Relaxed surfaces of NbMo (Fd-3m)

Miller indices refer to the conventional cell with roughly a = 6.4 Å. A slab's termination, or an adsorbate's site, needn't be the most stable one. Unless it was free, the lattice is the bulk crystal's, which may come from another functional.

A (100) slab (6 Mo and 6 Nb atoms), relaxed in r2SCAN:
12
Lattice="4.5485 0 0 0 4.5485 0 0 0 22.8207" pbc="T T F"
Nb 0 0 7.411
Mo 2.274 2.274 7.62
Mo 2.274 0 8.975
Nb 0 2.274 8.971
Mo 0 0 10.557
Nb 2.274 2.274 10.593
Nb 2.274 0 12.228
Mo 0 2.274 12.263
Nb 0 0 13.849
Mo 2.274 2.274 13.845
Mo 2.274 0 15.2
Nb 0 2.274 15.41

A (100) slab with C added as an adsorbate (1 C, 12 Mo and 12 Nb atoms), relaxed in r2SCAN with the first 12 atoms held:
25
Lattice="4.5485 4.5485 0 -4.5485 4.5485 0 0 0 22.8207" pbc="T T F"
Nb 0 0 6.161
Nb 0 4.549 6.161
Mo -2.274 2.274 6.37
Mo 2.274 2.274 6.37
Nb 0 2.274 7.721
Mo -2.274 4.549 7.725
Mo 2.274 4.549 7.725
Nb 0 6.823 7.721
Mo 0 0 9.307
Nb -2.274 2.274 9.343
Nb 2.274 2.274 9.343
Mo 0 4.549 9.307
Mo -0.027 2.274 11.004
Nb -2.274 4.513 10.983
Nb 2.274 4.584 10.983
Mo 0.027 6.823 11.006
Mo 2.274 2.274 12.404
Nb 0 0.001 12.619
Mo -2.272 2.274 12.588
Nb 0 4.547 12.619
Mo 2.274 4.298 14.046
Mo -2.274 4.799 14.046
Nb 0.122 2.274 14.243
Nb -0.119 6.823 14.238
C -2.27 6.823 14.64

A (100) slab with C added as an adsorbate (1 C, 12 Mo and 12 Nb atoms), relaxed in r2SCAN with the first 12 atoms held:
25
Lattice="4.5485 4.5485 0 -4.5485 4.5485 0 0 0 22.8207" pbc="T T F"
Nb 0 0 6.161
Nb 0 4.549 6.161
Mo -2.274 2.274 6.37
Mo 2.274 2.274 6.37
Nb 0 2.274 7.721
Mo -2.274 4.549 7.725
Mo 2.274 4.549 7.725
Nb 0 6.823 7.721
Mo 0 0 9.307
Nb -2.274 2.274 9.343
Nb 2.274 2.274 9.343
Mo 0 4.549 9.307
Mo 0 2.316 10.998
Nb -2.236 4.549 10.978
Nb 2.236 4.548 10.979
Mo 0 6.781 10.998
Nb 0 0 12.396
Mo -2.274 2.274 12.611
Mo 2.274 2.274 12.611
Nb 0 4.548 12.62
Mo -2.526 4.549 14.04
Mo 2.528 4.548 14.041
Nb 0 2.136 14.217
Nb 0.001 6.961 14.217
C -4.547 4.549 14.676

A (100) slab (12 Mo and 12 Nb atoms), relaxed in r2SCAN with the first 12 atoms held:
24
Lattice="4.5485 4.5485 0 -4.5485 4.5485 0 0 0 22.8207" pbc="T T F"
Nb 0 0 6.161
Nb 0 4.549 6.161
Mo -2.274 2.274 6.37
Mo 2.274 2.274 6.37
Nb 0 2.274 7.721
Mo -2.274 4.549 7.725
Mo 2.274 4.549 7.725
Nb 0 6.823 7.721
Mo 0 0 9.307
Nb -2.274 2.274 9.343
Nb 2.274 2.274 9.343
Mo 0 4.549 9.307
Mo -0.026 2.274 10.995
Nb -2.261 4.549 10.978
Nb 2.288 4.548 10.978
Mo -0.024 6.823 10.994
Mo 2.262 2.274 12.548
Mo 2.26 6.823 12.546
Nb -4.53 4.548 12.577
Nb 0.019 4.549 12.577
Mo 2.516 4.547 14.004
Mo -2.033 4.55 14.004
Nb -0.283 2.274 14.147
Nb -0.277 6.823 14.152

A (100) slab with O added as an adsorbate (12 Mo, 12 Nb and 1 O atoms), relaxed in r2SCAN with the first 12 atoms held:
25
Lattice="4.5485 4.5485 0 -4.5485 4.5485 0 0 0 22.8207" pbc="T T F"
Nb 0 0 6.161
Nb 0 4.549 6.161
Mo -2.274 2.274 6.37
Mo 2.274 2.274 6.37
Nb 0 2.274 7.721
Mo -2.274 4.549 7.725
Mo 2.274 4.549 7.725
Nb 0 6.823 7.721
Mo 0 0 9.307
Nb -2.274 2.274 9.343
Nb 2.274 2.274 9.343
Mo 0 4.549 9.307
Mo 0.023 2.274 11.019
Nb 2.274 4.523 10.992
Nb -2.275 4.574 10.992
Mo -0.023 6.823 11.02
Mo -2.274 2.274 12.469
Nb 0 0 12.617
Mo 2.273 2.274 12.613
Nb 0 4.548 12.617
Mo -2.275 4.392 14.012
Mo 2.273 4.705 14.012
Nb -0.112 2.275 14.201
Nb 0.114 6.823 14.201
O -2.272 2.274 14.691

A (100) slab with O added as an adsorbate (12 Mo, 12 Nb and 1 O atoms), relaxed in r2SCAN with the first 12 atoms held:
25
Lattice="4.5485 4.5485 0 -4.5485 4.5485 0 0 0 22.8207" pbc="T T F"
Nb 0 0 6.161
Nb 0 4.549 6.161
Mo -2.274 2.274 6.37
Mo 2.274 2.274 6.37
Nb 0 2.274 7.721
Mo -2.274 4.549 7.725
Mo 2.274 4.549 7.725
Nb 0 6.823 7.721
Mo 0 0 9.307
Nb -2.274 2.274 9.343
Nb 2.274 2.274 9.343
Mo 0 4.549 9.307
Mo 0 2.298 11.006
Nb -2.238 4.549 10.987
Nb 2.237 4.549 10.987
Mo 0 6.799 11.006
Nb 4.548 4.549 12.464
Mo -2.275 2.274 12.606
Mo 2.273 2.274 12.606
Nb 0 4.549 12.625
Mo -2.426 4.549 14.002
Mo 2.423 4.549 14.001
Nb 0 2.137 14.182
Nb 0 6.96 14.182
O 4.546 4.549 14.722
